Crystal record: CsRbFeH4 (I-4m2)

This crystal was modelled from Cs2NiH4 (I4/mmm; itself a constructed crystal) by replacing Ni by Fe, then replacing 50% of the Cs by Rb in an ordered pattern.

Structure relaxed by r2SCAN in the program VASP. Also run on that structure: the hybrid HSE12s (VASP). Relaxed separately: PBEsol (ABINIT).

Computing times, on virtual CPUs of a shared Intel Xeon server
Method | k-points | One run
r2SCAN (VASP) | 9×9×9 | not given
r2SCAN (GPAW) | 9×9×9 | 4.2 min on 8 CPUs
PBEsol (ABINIT) | 9×9×9 | not given
r2SCAN+rVV10 (VASP) | 9×9×9 | not given
HSE12s (VASP) | 5×5×5 | not given
One run is the wall time to compute the 7-atom cell from scratch, at fixed geometry with those k-points, plus any analysis of its bands, orbitals and charges, which differs between methods.

HSE12s is a refit of the screened hybrid HSE06, with more exact exchange of half the range. The density of states is a broadened average over interpolated bands, and can be 20% or more from the value at the Fermi level itself. The spins were started parallel, and another order may lie lower.

data_CsRbFeH4
_symmetry_space_group_name_H-M 'I-4m2'
_symmetry_Int_Tables_number 119
_cell_length_a 6.362
_cell_length_b 6.362
_cell_length_c 7.919
_cell_angle_alpha 90
_cell_angle_beta 90
_cell_angle_gamma 90
loop_
_atom_site_label
_atom_site_fract_x
_atom_site_fract_y
_atom_site_fract_z
H1 0.1808 0.1808 0
Fe1 0 0 0
Rb1 0 0.5 0.25
Cs1 0.5 0 0.25

Property | r2SCAN | HSE12s | PBEsol
Formation energy (eV/atom) | 0.046 | n/a | n/a
Spin moment per atom (μB) | 0.29 | 0.57 | 0.29
Volume per atom (Å³) | 22.90 | n/a | 21.84
Density of states within 0.4 eV of E_F (states/eV per atom) | 0.51 | n/a | 0.76

It has no band gap in r2SCAN, and the states at the Fermi level are mainly Fe d. In GPAW, r2SCAN gives a formation energy of −0.066 eV/atom. Local-orbital LDA in the program SIESTA disagrees on the formation energy, giving −0.102 eV/atom. OFR2 in the program VASP has no result, as it failed a test of convergence. The hybrid HSE06 in the program VASP has no result, as it failed a test of convergence.

At 0 K, the machine-learned potential MACE-MPA-0 finds no imaginary vibration in a supercell of 56 atoms. In r2SCAN it is unstable against its elements.